Relaxed structures: amorphous SiO2/HfO2 with an oxide layer of 75% Ca and 25% Al

Each slab has the added oxide between SiO2 below and HfO2 above. Learned potentials melted, quenched and relaxed it. DFT then relaxed only its middle, for up to 12 steps.

A slab (Al2Ca6Hf24O105Si24), relaxed in r2SCAN:
161
Lattice="10.5 0 0 0 10.5 0 0 0 29" pbc="T T F"
O 5.676 0.878 5.412
O 5.989 3.707 5.544
O 4.788 8.552 5.628
O 7.83 5.786 5.82
O 5.156 6.067 6.175
Si 5.198 10.013 6.231
Si 5.959 2.256 6.294
Si 6.423 5.077 6.32
O -0.001 6.681 6.267
O 2.629 6.923 6.306
Si 4.192 7.309 6.534
O 2.158 2.069 6.689
O 1.403 4.589 6.684
Si 8.938 6.659 6.674
O 8.448 8.192 6.667
O 8.978 0.225 6.902
O 7.445 2.252 6.917
O 3.774 10.405 6.9
Si 1.363 6.176 7.007
O 10.113 2.678 7.21
O 6.44 9.789 7.252
O 4.737 2.256 7.394
Si 1.163 3.161 7.37
Si 3.377 1.341 7.484
Si 8.837 1.728 7.515
Si 8.029 9.513 7.46
O 6.666 4.734 7.914
O 4.245 7.67 8.132
O 8.926 6.031 8.185
O 1.363 6.406 8.635
O 6.693 7.176 8.755
O 1.645 3.34 8.926
Si 7.486 5.762 8.868
O 2.813 1.052 8.981
O 8.643 1.626 9.122
O 8.263 9.516 9.07
Si 5.213 7.354 9.372
Si 2.553 2.466 9.924
O 5.006 5.765 9.915
O 3.897 3.314 9.999
Si 8.474 0.305 10.092
Si 1.321 6.521 10.229
O 7.884 5.486 10.417
O 2.062 7.967 10.531
O 4.753 8.324 10.576
Ca 1.302 10.346 10.613
Si 4.961 4.31 10.675
O 7.077 0.707 10.842
O 6.282 3.375 10.758
O 10.324 6.475 10.786
O 9.736 0.046 10.996
O 2.184 5.435 11.083
O 1.804 2.025 11.245
Si 8.901 6.154 11.511
Si 3.391 8.321 11.486
Si 6.553 2.01 11.642
O 8.337 7.504 12.144
O 2.961 9.71 12.106
O 5.075 1.562 12.23
O 4.443 4.676 12.181
Si 3.113 5.563 12.45
O 3.49 7.148 12.614
O 9.18 5.019 12.703
O 7.547 2.379 12.843
Ca 1.206 3.057 13.19
Si 4.535 1.638 13.744
O 2.31 5.025 13.708
Al 8.444 8.209 13.73
O 2.96 1.891 13.999
O 9.56 9.506 14.192
Ca 2.575 10.104 14.218
Si 8.983 5.128 14.333
Al 7.125 2.632 14.496
O 6.921 8.585 14.545
O 4.775 0.213 14.584
O 5.373 2.748 14.585
O 8.873 6.698 14.666
O 7.848 4.167 15.013
O 10.37 4.525 15.019
O 7.493 1.067 15.312
O 10.449 1.967 15.307
Hf 9.346 0.225 15.701
Ca 1.885 6.005 15.698
O 2.346 8.62 15.841
Hf 6.224 9.931 15.796
Si 0.026 3.338 16.197
Ca 3.9 2.749 16.351
Ca 7.524 7.204 16.458
O 1.49 3.75 16.741
O 8.096 9.432 16.78
O 2.29 0.678 16.939
O 3.65 4.886 16.914
O 0.151 9.541 16.918
Si 1.779 9.597 16.977
O 5.513 8.243 17.131
O 9.474 3.334 17.435
O 6.279 5.641 17.423
O 8.998 5.801 17.382
O 6.023 2.94 17.474
O 5.744 0.233 17.675
O 9.211 0.913 17.789
Hf 7.58 4.201 17.885
O 2.256 6.54 17.894
Hf 4.553 6.31 17.963
O 2.263 9.363 18.52
Hf 2.294 4.312 18.63
Hf 9.186 9.535 18.601
O 3.649 2.533 18.704
O 7.835 7.978 18.927
Hf 5.862 1.724 19.032
Hf 5.797 9.089 18.982
Hf 2.39 0.981 19.067
O 1.103 2.684 19.166
Hf 9.308 6.449 19.175
O 0.068 8.086 19.228
Hf 9.661 2.067 19.263
O 7.682 2.656 19.357
O 4.213 7.853 19.386
Hf 2.066 7.6 19.476
O 3.903 5.19 19.579
O 0.686 5.42 19.632
O 7.407 10.431 19.65
O 4.28 0.133 19.693
O 0.338 0.273 19.657
O 7.81 5.184 19.662
O 2.327 1.354 21.292
O 5.826 1.358 21.293
O 9.319 1.359 21.293
O 2.328 6.604 21.291
O 5.825 6.607 21.291
O 9.319 6.608 21.292
O 2.331 4.078 21.483
O 5.831 4.081 21.489
O 9.331 4.082 21.489
O 2.332 9.329 21.484
O 5.832 9.331 21.489
O 9.33 9.333 21.489
Hf 0.581 5.195 21.775
Hf 4.081 5.196 21.776
Hf 7.58 5.198 21.778
Hf 0.582 10.445 21.776
Hf 4.082 10.445 21.777
Hf 7.58 10.448 21.78
Hf 2.331 2.609 22.875
Hf 5.831 2.61 22.878
Hf 9.33 2.612 22.878
Hf 2.332 7.858 22.874
Hf 5.831 7.858 22.877
Hf 9.33 7.861 22.877
O 0.578 1.316 23.245
O 4.081 1.315 23.248
O 0.578 6.566 23.243
O 4.081 6.564 23.247
O 7.576 1.319 23.253
O 0.584 3.757 23.302
O 4.079 3.757 23.302
O 7.582 3.76 23.304
O 7.576 6.568 23.25
O 0.583 9.006 23.301
O 4.08 9.007 23.303
O 7.582 9.009 23.305

A slab (Al2Ca6Hf24O105Si24), relaxed in r2SCAN:
161
Lattice="10.5 0 0 0 10.5 0 0 0 28" pbc="T T F"
O 8.543 4.627 5.038
O 1.223 1.496 5.069
O 0.797 4.043 5.062
O 10.306 6.548 5.06
O 5.775 4.204 5.299
O 3.434 2.932 5.353
O 0.224 9.252 5.398
Si 10.056 5 5.542
Si 1.808 2.898 5.678
Si 1.114 0.074 5.85
Si 7.151 4.893 5.862
O 6.842 6.506 5.894
O 2.092 7.518 5.89
Si 0.482 7.724 5.942
O 2.669 10.062 5.903
O 4.549 8.046 6.2
Si 4.738 3.371 6.256
Si 3.081 8.616 6.538
Si 5.918 7.465 6.831
O 5.706 2.26 7.026
O 0.391 0.531 7.218
O 10.038 4.964 7.173
O 1.788 3.089 7.315
O 7.397 4.171 7.309
O 6.677 8.809 7.313
O 8.363 1.619 7.403
O 4.088 4.281 7.452
O 0.072 7.45 7.517
Si 7.131 2.637 7.793
Si 9.507 0.617 8.026
O 5.611 6.534 8.123
O 2.691 8.867 8.103
O 8.942 9.605 8.13
Si 2.647 4.184 8.188
O 1.87 5.605 8.177
Si 0.286 5.98 8.198
Si 7.537 9.067 8.658
O 7.816 7.589 9.235
O 6.881 2.65 9.37
Si 6.625 6.48 9.401
O 9.89 1.197 9.468
O 2.801 3.663 9.725
O 10.176 5.74 9.672
Si 2.891 9.167 9.695
O 6.827 10.061 9.72
O 4.212 10.105 9.768
O 7.194 5.187 10.041
O 1.613 9.856 10.386
O 5.773 7.266 10.609
O 3.193 7.857 10.668
Si 5.53 10.339 10.651
Si 6.81 2.43 10.94
O 10.307 3.3 10.897
Si 9.774 1.762 10.951
Si 10.402 4.91 11.049
Si 2.83 4.411 11.146
O 5.554 1.406 11.165
O 4.048 5.453 11.226
O 8.193 1.698 11.393
O 1.479 5.291 11.411
Si 4.387 7.031 11.376
O 0.1 0.822 11.976
Si 1.233 10.092 11.994
O 6.441 3.581 12.056
Ca 7.332 6.046 12.059
O 5.473 9.621 12.073
O 9.497 5.426 12.269
O 2.932 3.382 12.422
O 0.471 8.69 12.484
O 7.887 8.145 12.685
O 2.519 10.463 12.856
O 4.764 7.302 12.95
Al 6.384 8.77 13.33
Al 9.457 8.339 13.436
Ca 4.448 0.942 13.454
O 8.566 3.156 13.478
Ca 1.539 6.929 13.501
Si 7.001 3.538 13.611
Si 2.487 4.008 13.88
O 0.955 4.483 13.944
O 3.29 5.41 14.108
O 7.148 5.05 14.219
Hf 9.492 4.782 14.371
O 9.947 6.874 14.441
Ca 8.483 1.053 14.524
O 9.438 9.643 14.534
O 6.407 10.158 14.481
O 6.21 2.561 14.6
O 6.268 7.74 14.869
O 2.971 2.987 15.033
Hf 4.559 6.728 15.015
O 3.05 7.952 15.37
O 9.848 3.048 15.563
Hf 6.555 9.179 16.304
Ca 9.899 8.862 16.481
O 4.599 5.268 16.575
Ca 6.526 3.756 16.682
O 8.115 10.498 16.657
O 8.727 4.991 16.764
O 4.821 10.344 16.8
Hf 3.072 3.76 16.882
O 1.377 5.039 16.881
O 1.46 9.973 16.909
O 5.065 7.799 17.139
Hf 3.234 9.045 17.082
Hf 10.352 3.62 17.305
O 7.821 7.825 17.251
O 1.686 2.51 17.623
O 4.495 2.675 17.604
O 10.297 7.324 18.099
O 6.86 2.109 18.229
Hf 8.491 6.303 18.254
Hf 1.17 0.734 18.428
O 9.875 2.009 18.355
Hf 4.742 6.262 18.405
O 2.891 7.534 18.399
Hf 8.293 0.753 18.458
Hf 5.094 1.013 18.452
Hf 1.33 6.242 18.508
O 6.566 5.393 18.726
O 3.176 4.948 18.87
O 6.573 10.101 18.941
O 10.06 10.08 18.943
O 3.143 10.441 18.872
O 10.156 4.912 18.987
O 1.346 0.891 20.568
O 4.852 0.888 20.563
O 8.357 0.888 20.563
O 1.356 6.143 20.577
O 4.862 6.143 20.568
O 8.356 6.141 20.572
O 1.353 3.617 20.766
O 4.856 3.614 20.754
O 8.356 3.613 20.763
O 1.351 8.863 20.769
O 4.852 8.862 20.762
O 8.356 8.86 20.764
Hf 6.604 9.976 21.045
Hf 3.107 4.733 21.052
Hf 6.606 4.732 21.051
Hf 10.104 4.733 21.058
Hf 3.102 9.98 21.051
Hf 10.102 9.98 21.052
Hf 4.854 2.145 22.145
Hf 8.353 2.14 22.149
Hf 1.352 2.145 22.152
Hf 1.353 7.396 22.162
Hf 4.855 7.394 22.155
Hf 8.354 7.393 22.159
O 6.605 0.849 22.515
O 10.1 0.85 22.525
O 3.102 0.853 22.519
O 3.112 6.101 22.527
O 6.605 6.098 22.528
O 10.103 6.1 22.534
O 3.107 3.293 22.574
O 6.601 3.29 22.575
O 10.101 3.292 22.582
O 3.103 8.544 22.582
O 6.603 8.542 22.578
O 10.101 8.544 22.587

A slab (Al2Ca6Hf24O105Si24), relaxed in r2SCAN:
161
Lattice="10.5 0 0 0 10.5 0 0 0 29" pbc="T T F"
O 5.078 5.465 5.541
O 4.267 8.167 5.488
O 4.216 2.88 5.616
O 3.462 0.288 5.731
O 9.48 2.924 5.928
O 1.594 2.156 6.01
O 6.843 3.628 5.98
O 1.657 8.867 6.127
Si 5.261 3.991 6.241
Si 5.203 6.975 6.167
Si 3.259 9.254 6.238
Si 3.172 1.799 6.287
O 6.788 7.422 6.269
O 10.28 0.239 6.363
O 8.656 5.58 6.451
O 9.494 8.159 6.499
Si 0.085 1.847 6.559
Si 8.335 3.964 6.555
Si 8.275 7.118 6.931
Si 0.212 9.227 6.85
O 4.516 6.729 7.607
O 3.715 9.208 7.809
O 3.427 1.845 7.898
O 4.916 3.97 7.854
O 8.313 3.641 8.136
O 0.013 2.103 8.161
O 0.502 9.185 8.469
O 8.092 7.309 8.551
Si 3.869 7.798 8.606
Si 4.4 2.756 8.827
Si 9.313 2.744 9.029
O 2.362 7.375 9.034
O 5.733 1.923 9.222
O 8.409 1.501 9.551
Si 0.989 8.047 9.57
O 10.353 6.887 9.69
O 4.837 7.893 9.88
Si 8.769 7.016 9.975
Si 6.927 1.333 10.118
O 3.676 3.413 10.122
O 9.904 3.66 10.209
O 6.619 10.266 10.386
O 8.172 5.744 10.763
O 8.437 8.347 10.846
O 1.21 8.554 11.078
Si 4.959 7.392 11.419
Si 7.324 9.273 11.534
O 6.806 2.071 11.561
O 1.495 3.162 11.617
Si 3.072 3.508 11.637
O 5.76 6.002 11.58
Si 10.443 3.664 11.754
Ca 4.817 0.19 12.143
O 3.504 7.46 12.068
O 5.927 8.548 12.087
Si 7.28 5.711 12.152
Si 2.285 8.568 12.345
O 3.769 2.258 12.417
O 9.413 2.471 12.397
O 2.872 10.024 12.383
O 3.448 4.771 12.585
Si 7.809 2.644 12.707
O 10.424 4.9 12.74
O 7.821 10.151 12.722
O 7.389 4.21 12.839
O 7.819 6.781 13.179
O 1.529 7.997 13.658
Ca 9.928 7.029 13.867
Ca 9.436 0.317 14.014
O 7.559 1.928 14.132
Si 3.773 2.176 14.056
O 4.866 1.041 14.238
Si 4.019 5.153 14.152
O 5.426 5.826 14.469
O 2.278 1.89 14.571
O 4.184 3.583 14.723
Ca 0.831 4.305 14.904
O 2.755 5.879 14.892
Ca 6.84 7.843 14.924
Al 6.359 0.963 15.141
O 9.062 8.857 15.091
Al 2.365 7.647 15.258
O 0.766 10.248 15.314
O 10.386 2.22 15.436
O 3.718 8.751 15.393
Ca 7.334 4.139 15.508
O 9.545 5.555 15.514
Si 1.194 1.251 15.598
O 6.275 9.854 15.736
O 6.336 2.105 16.392
O 0.938 7.559 16.401
Hf 10.113 9.151 16.758
Hf 4.777 9.25 17.013
O 1.553 1.429 17.143
O 6.086 7.467 17.169
O 0.802 4.163 17.272
O 9.156 0.574 17.427
O 8.741 4.004 17.425
O 6.101 4.411 17.403
O 4.049 0.671 17.459
O 3.601 4.222 17.516
Hf 9.961 5.82 17.486
O 3.529 7.543 17.544
O 8.926 7.652 17.516
Hf 4.901 2.579 17.721
Hf 10.149 2.442 17.76
Hf 4.831 5.952 17.921
O 1.109 9.487 18.4
O 6.35 9.597 18.574
Hf 7.679 0.578 18.942
Hf 2.42 0.667 18.887
Hf 2.128 4.216 18.917
O 1.027 6.094 18.857
Hf 2.146 7.805 18.938
Hf 7.422 7.782 18.885
Hf 7.428 4.193 18.989
O 6.323 2.333 19.076
O 0.997 2.452 19.252
O 8.795 5.817 19.297
O 6.261 6.03 19.321
O 3.545 2.427 19.374
O 8.818 2.405 19.388
O 3.482 9.437 19.41
O 3.503 5.884 19.471
O 8.709 9.398 19.483
O 2.372 0.675 21.052
O 7.622 0.672 21.052
O 2.372 4.173 21.053
O 7.62 4.174 21.053
O 2.372 7.674 21.051
O 7.622 7.67 21.051
O 4.901 7.675 21.25
O 10.151 7.672 21.249
O 4.9 0.674 21.253
O 10.152 0.671 21.252
O 4.9 4.177 21.252
O 10.15 4.169 21.253
Hf 3.789 2.425 21.536
Hf 9.039 2.42 21.538
Hf 3.789 5.926 21.537
Hf 9.04 5.921 21.536
Hf 3.789 9.423 21.537
Hf 9.04 9.422 21.536
Hf 1.128 0.67 22.639
Hf 6.375 0.673 22.639
Hf 1.126 4.169 22.639
Hf 6.375 4.174 22.64
Hf 1.125 7.67 22.638
Hf 6.377 7.672 22.638
O 2.423 2.421 23.009
O 7.67 2.422 23.008
O 2.424 5.924 23.01
O 7.674 5.925 23.011
O 2.423 9.422 23.009
O 7.672 9.425 23.008
O 5.229 2.426 23.065
O 10.482 2.419 23.064
O 5.232 5.926 23.063
O 10.483 5.92 23.061
O 5.231 9.423 23.063
O 10.482 9.42 23.063

A slab (Al2Ca6Hf24O105Si24), relaxed in r2SCAN:
161
Lattice="10.5 0 0 0 10.5 0 0 0 29" pbc="T T F"
O 6.141 0.869 5.408
O 4.824 8.987 5.529
O 6.362 3.542 5.634
O 5.346 5.989 5.586
O 8.602 1.873 5.695
O 3.577 0.885 6.028
Si 7.016 2.098 6.035
Si 4.957 0.007 6.136
O 0.947 1.643 6.169
O 10.083 3.88 6.158
O 9.335 6.486 6.219
Si 5.143 7.518 6.196
O 1.465 5.712 6.262
Si 9.977 2.309 6.504
Si 5.979 4.816 6.564
Si 10.425 5.354 6.714
O 6.708 7.78 6.676
Si 2.174 0.802 6.849
O 1.809 9.721 6.82
Si 7.979 6.825 7.094
O 3.753 7.246 7.059
O 7.331 5.355 7.283
Si 2.366 6.455 7.413
O 6.782 2.084 7.647
O 5.356 10.391 7.733
O 5.014 4.557 7.845
O 9.706 1.882 8.05
O 1.222 7.476 7.958
Si 1.21 9.049 8.168
O 10.347 5.186 8.329
O 2.41 1.189 8.445
O 8.545 7.534 8.414
O 10.334 9.829 8.443
Si 6.513 0.741 8.505
O 2.702 5.34 8.54
O 7.905 10.429 8.523
Si 9.359 0.531 8.884
Si 4.13 4.897 9.161
O 2.062 9.339 9.503
O 8.276 3.764 9.693
Si 9.618 4.64 9.674
Si 2.595 0.325 9.822
O 6.156 1.207 10.037
O 4.255 3.545 10.048
Si 8.647 7.534 10.03
O 4.467 6.036 10.313
O 9.186 6.043 10.423
O 4.025 10.42 10.433
O 9.588 0.929 10.466
O 7.182 7.584 10.643
O 0.189 4.012 10.725
O 9.74 8.516 10.699
O 1.748 1.249 10.841
Ca 7.032 5.347 10.809
Si 5.138 0.687 11.296
Ca 7.845 2.122 11.514
Si 0.352 1.036 11.588
Si 4.532 3.428 11.674
Si 3.69 6.146 11.83
O 2.134 6.607 11.868
O 4.301 1.89 12.02
O 6.109 3.709 12.007
O 6.094 0.014 12.339
Si 10.18 3.909 12.285
Si 9.904 8.894 12.291
O 8.577 4.079 12.43
O 3.609 4.556 12.361
O 0.477 10.135 12.357
O 10.422 2.27 12.549
Ca 6.465 8.245 12.642
O 4.631 6.925 12.816
O 8.548 9.391 12.893
O 0.482 4.966 13.17
Si 1.2 6.445 13.243
O 0.059 7.654 13.158
Al 7.034 4.137 13.597
O 7.225 5.893 13.795
O 7.645 2.556 14.347
Ca 7.367 10.468 14.545
O 1.981 6.574 14.612
O 5.524 3.943 14.66
O 6.965 8.298 14.818
Ca 4.116 5.765 14.905
Si 7.221 6.771 15.213
Ca 10.174 8.321 15.712
O 5.688 0.916 15.896
Hf 6.464 2.752 15.905
O 8.66 6.528 15.976
O 8.936 10.226 16.027
O 5.927 6.291 16.077
O 7.03 4.137 17.342
O 3.781 4.532 17.531
O 0.357 4.56 17.622
O 3.727 6.992 17.622
O 0.367 7.068 17.554
O 0.504 9.697 17.592
O 3.711 9.772 17.649
O 7.369 1.538 17.664
O 0.376 1.717 17.688
O 3.727 1.772 17.714
Hf 9.243 0.417 17.795
Hf 5.358 0.468 17.844
Hf 9.14 5.833 17.924
Hf 2.064 5.675 18.021
Hf 5.56 5.766 18.028
Hf 2.077 0.442 18.153
O 7.345 6.844 18.314
O 5.904 9.302 18.901
O 8.826 9.293 18.995
Hf 0.265 3.135 19.145
Hf 3.843 8.315 19.129
Hf 7.312 2.998 19.164
Hf 3.815 3.168 19.175
O 8.946 4.214 19.206
Hf 0.331 8.336 19.187
O 5.587 4.205 19.414
O 2.071 4.263 19.449
Al 7.328 8.299 19.372
O 5.54 1.651 19.568
O 9.088 1.713 19.619
O 2.042 6.974 19.597
O 2.08 9.505 19.56
O 2.047 1.759 19.673
O 5.303 6.928 19.697
O 9.418 6.859 19.666
O 0.317 2.871 21.291
O 3.81 2.873 21.289
O 7.318 2.87 21.287
O 0.315 8.12 21.285
O 3.81 8.123 21.285
O 7.318 8.121 21.283
O 0.319 0.344 21.48
O 3.818 0.348 21.479
O 7.319 0.346 21.481
O 0.321 5.593 21.481
O 3.818 5.597 21.48
O 7.32 5.595 21.475
Hf 2.068 1.465 21.773
Hf 5.569 1.463 21.771
Hf 9.07 1.462 21.773
Hf 2.068 6.714 21.772
Hf 5.57 6.712 21.767
Hf 9.071 6.712 21.768
Hf 0.319 4.127 22.874
Hf 3.818 4.13 22.872
Hf 7.32 4.129 22.868
Hf 0.318 9.376 22.87
Hf 3.818 9.379 22.87
Hf 7.319 9.375 22.868
O 2.067 2.837 23.245
O 5.568 2.838 23.239
O 9.069 2.835 23.243
O 2.066 8.087 23.241
O 5.569 8.086 23.235
O 9.068 8.084 23.238
O 2.07 0.029 23.299
O 5.569 0.027 23.298
O 9.069 0.025 23.3
O 2.071 5.28 23.302
O 5.572 5.278 23.295
O 9.068 5.278 23.297

A slab (Al2Ca6Hf24O105Si24), relaxed in r2SCAN:
161
Lattice="10.5 0 0 0 10.5 0 0 0 29" pbc="T T F"
O 1.266 4.502 5.482
O 0.423 7.21 5.591
O 9.204 5.132 5.659
O 2.024 1.841 5.808
O 6.231 4.824 5.847
O 7.524 7.031 5.916
O 1.295 9.807 5.875
Si 0.225 5.643 6.047
O 9.134 9.117 6.03
O 6.347 9.361 5.997
O 3.734 3.728 6.191
Si 2.143 3.384 6.311
Si 7.704 5.474 6.253
Si 0.193 8.676 6.315
O 3.873 10.435 6.399
Si 2.305 0.413 6.541
Si 7.675 8.526 6.477
Si 4.957 4.532 6.875
Si 5.14 9.681 7.072
O 4.251 5.845 7.514
O 0.579 5.734 7.64
O 7.866 5.01 7.802
O 4.654 8.32 7.811
O 1.551 3.405 7.853
O 0.396 8.59 7.907
O 2.048 0.667 8.125
O 5.615 3.677 8.092
O 7.579 8.41 8.103
O 5.914 10.472 8.274
O 7.849 2.363 8.541
Si 7.139 3.821 8.621
Si 4.088 7.032 8.601
O 10.256 1.202 8.825
Si 1.022 4.642 8.765
O 2.556 7.418 8.952
Si 7.001 9.549 9.097
Si 1.189 8.236 9.255
Si 1.169 0.729 9.408
Si 8.826 1.473 9.492
O 10.164 4.356 9.522
O 8.203 10.485 9.526
Ca 9.108 6.229 9.59
O 2.165 4.891 9.909
O 4.915 6.538 9.869
O 1.341 9.719 10.045
O 7.209 4.356 10.176
O 0.262 7.473 10.277
O 1.775 1.767 10.432
O 6.352 8.961 10.466
O 9.068 1.962 11.004
O 4.28 1.917 11.393
Si 2.083 4.869 11.539
Si 4.727 6.395 11.466
Si 2.674 1.892 11.758
Si 7.357 4.778 11.774
O 8.693 5.739 11.78
O 3.41 5.674 11.962
O 6.067 5.735 12.045
Si 5.822 8.972 12.033
O 6.911 1.376 12.15
O 4.61 7.864 12.117
O 0.816 5.552 12.22
O 2.268 3.418 12.274
Ca 0.548 9.326 12.344
Si 8.523 1.202 12.352
O 8.951 10.155 12.393
Si 5.347 1.361 12.514
O 5.035 10.272 12.554
O 2.237 0.899 12.919
Si 9.911 5.986 12.908
O 7.48 3.78 12.981
O 6.886 8.449 13.09
O 9.891 7.543 13.239
O 9.264 1.909 13.642
O 4.998 2.183 13.845
O 9.675 5.047 14.19
Hf 8.527 8.893 14.261
Ca 2.333 2.584 14.588
O 4.908 4.781 14.635
Ca 5.537 6.902 14.572
O 10.497 9.655 14.583
Hf 8.54 3.528 14.769
Si 5.258 3.305 15.063
O 8.156 0.054 15.187
Al 9.823 0.778 15.179
O 7.617 7.549 15.519
O 1.033 1.238 15.671
O 6.765 3.134 15.664
Ca 2.015 9.492 15.741
O 3.947 7.979 15.758
O 9.434 2.393 16.118
O 4.117 2.69 16.081
O 8.755 5.269 17.213
O 2.602 5.609 17.397
Hf 7.747 6.996 17.407
O 9.614 0.122 17.5
Ca 7.679 1.695 17.471
O 5.76 6.207 17.496
Hf 3.849 7.167 17.51
O 2.46 0.347 17.559
O 5.611 0.75 17.629
Hf 0.532 1.618 17.709
O 1.929 8.141 17.708
Hf 3.905 1.819 17.909
O 9.547 7.811 17.895
O 2.066 2.912 18.062
Al 0.585 7.314 18.521
O 7.29 8.699 18.554
O 9.908 2.874 18.711
O 7.239 3.531 18.836
O 4.209 8.705 18.846
O 4.336 3.496 18.967
Hf 9.011 4.516 19.036
Hf 2.481 4.609 19.037
Hf 5.823 4.884 19.13
Hf 9.222 9.579 19.109
Hf 5.828 9.976 19.132
Hf 2.292 9.671 19.206
O 0.586 5.746 19.38
O 0.71 0.621 19.549
O 7.628 0.503 19.597
O 4.012 5.978 19.595
O 7.547 6.039 19.576
O 3.987 0.658 19.665
O 0.545 8.597 19.729
O 5.816 4.743 21.241
O 9.312 4.747 21.238
O 2.312 4.752 21.238
O 2.307 9.998 21.237
O 5.813 9.994 21.243
O 9.304 9.997 21.241
O 2.312 2.022 21.439
O 5.813 2.019 21.446
O 9.31 2.022 21.442
O 2.31 7.274 21.423
O 5.809 7.268 21.431
O 9.307 7.271 21.427
Hf 0.559 0.908 21.727
Hf 4.06 0.908 21.733
Hf 7.561 0.905 21.734
Hf 0.559 6.157 21.716
Hf 4.058 6.155 21.721
Hf 7.559 6.152 21.721
Hf 2.313 3.493 22.823
Hf 5.814 3.49 22.828
Hf 9.314 3.493 22.826
Hf 2.309 8.738 22.817
Hf 5.811 8.735 22.821
Hf 9.309 8.736 22.82
O 0.561 4.782 23.189
O 4.06 4.781 23.193
O 7.564 4.78 23.196
O 0.56 7.586 23.243
O 4.057 7.586 23.247
O 7.559 7.584 23.248
O 0.555 10.027 23.192
O 4.055 10.026 23.195
O 7.558 10.024 23.201
O 0.563 2.342 23.254
O 4.062 2.341 23.26
O 7.564 2.34 23.262

A slab (Al2Ca6Hf24O105Si24), relaxed in r2SCAN:
161
Lattice="10.5 0 0 0 10.5 0 0 0 29" pbc="T T F"
O 4.432 2.27 5.363
O 1.666 3.479 5.48
O 6.175 0.134 5.648
O 9.395 3.806 5.707
O 7.003 2.709 5.781
O 8.606 9.774 6.032
Si 5.783 1.675 6.09
Si 3.135 2.977 6.096
O 7.207 5.324 6.323
O 6.801 7.912 6.305
Si 0.353 3.848 6.431
Si 7.929 3.869 6.434
O 0.163 8.031 6.355
Si 7.053 9.508 6.474
O 0.58 0.2 6.588
O 3.737 4.37 6.661
O 2.503 6.864 6.808
Si 10.016 9.482 6.771
O 0.433 5.36 7.048
O 2.725 1.775 7.101
Si 6.63 6.561 7.21
Si 0.928 6.899 7.261
Si 3.577 5.791 7.407
O 5.041 6.431 7.498
Si 1.262 1.297 7.591
O 0.365 2.667 7.578
O 5.627 1.62 7.724
O 8.175 3.65 8.02
O 6.676 9.743 8.047
O 9.646 9.429 8.339
O 7.392 6.573 8.654
Si 6.426 0.661 8.782
O 2.892 5.455 8.838
O 0.65 7.372 8.816
O 1.536 0.612 9.02
O 7.923 1.244 9.045
Si 8.389 2.764 9.361
Si 10.228 8.543 9.552
O 9.482 5.436 9.668
O 9.925 2.92 9.947
Si 8.278 6.478 9.969
O 5.622 0.334 10.116
O 2.848 9.125 10.165
Si 2.863 5.133 10.449
O 8.976 7.88 10.353
Si 1.79 10.342 10.384
O 7.475 3.35 10.601
Si 10.28 4.377 10.581
O 0.384 9.533 10.66
O 3.479 3.644 10.913
O 1.276 4.87 10.879
O 3.438 6.538 11.109
O 7.442 5.909 11.243
O 2.204 1.079 11.343
Si 3.29 8.193 11.46
Si 5.428 10.486 11.709
Si 7.811 4.416 11.785
Si 3.236 2.249 11.866
O 4.671 9.008 11.876
O 9.467 4.397 12.024
O 4.593 1.381 12.159
O 2.151 8.365 12.544
O 6.764 10.455 12.568
O 2.542 2.839 13.199
O 7.062 4.061 13.151
Ca 8.649 9.364 13.521
Ca 0.547 5.028 13.866
O 10.111 7.371 13.919
Al 1.346 7.881 14.037
Ca 6.827 1.643 14.159
O 2.283 6.446 14.445
O 8.867 0.749 14.59
Si 7.343 4.655 14.713
Si 2.546 2.428 14.823
O 8.938 4.621 14.938
O 6.998 6.221 14.924
O 4.013 1.807 15.122
O 1.332 9.221 15.096
O 1.425 1.303 15.171
Ca 4.701 7.025 15.317
O 1.833 3.775 15.434
O 6.496 3.598 15.553
Hf 9.006 6.775 15.713
O 8.274 8.721 15.707
O 5.443 9.032 15.782
O 0.22 5.89 16.135
Si 1.436 10.444 16.097
O 6.73 0.786 16.21
O 4.156 4.966 16.294
Hf 8.701 0.286 16.53
Hf 4.82 0.36 16.538
Hf 2.26 5.71 16.457
Ca 10.351 3.563 16.783
Al 5.283 3.761 16.824
O 2.946 7.537 16.848
O 2.775 0.022 17.054
O 0.237 10.499 17.181
Hf 6.763 8.504 17.356
O 9.03 1.926 17.567
O 4.803 2.199 17.569
O 8.31 6.951 17.611
O 5.379 7.127 17.889
O 8.675 4.302 18.227
O 5.077 9.742 18.244
O 8.045 9.717 18.242
O 1.639 5.467 18.308
O 1.495 2.718 18.39
O 5.893 4.28 18.419
Hf 3.456 8.472 18.485
Hf 1.716 0.838 19.15
O 1.842 9.353 19.204
Hf 8.885 2.66 19.38
Hf 8.867 5.877 19.43
Hf 5.067 2.64 19.492
Hf 5.197 5.865 19.463
Hf 1.715 4.237 19.743
O 3.811 4.215 19.843
Ca 9.668 9.345 19.767
O 3.625 7.08 19.935
O 10.392 1.258 19.969
O 3.429 1.522 19.981
O 6.994 2.146 19.975
O 7.021 6.576 20.021
O 10.25 7.121 19.993
O 10.228 4.113 20.09
O 1.719 0.263 21.636
O 5.221 0.266 21.636
O 8.727 0.262 21.637
O 1.718 5.512 21.637
O 5.217 5.515 21.635
O 8.727 5.514 21.637
O 1.719 2.791 21.832
O 5.216 2.793 21.829
O 8.716 2.791 21.834
O 1.716 8.04 21.836
O 5.215 8.042 21.833
O 8.713 8.04 21.835
Hf 3.467 1.679 22.12
Hf 6.965 1.681 22.121
Hf 10.468 1.677 22.12
Hf 3.465 6.93 22.122
Hf 6.964 6.929 22.123
Hf 10.465 6.928 22.123
Hf 1.719 4.264 23.221
Hf 5.216 4.265 23.22
Hf 8.72 4.264 23.221
Hf 1.716 9.515 23.222
Hf 5.216 9.515 23.221
Hf 8.717 9.514 23.222
O 3.466 0.31 23.593
O 6.968 0.309 23.591
O 10.468 0.308 23.594
O 3.468 3.119 23.646
O 6.964 3.119 23.645
O 10.468 3.118 23.644
O 3.466 5.56 23.594
O 6.968 5.558 23.592
O 10.469 5.559 23.596
O 3.467 8.37 23.647
O 6.962 8.368 23.649
O 10.464 8.368 23.646
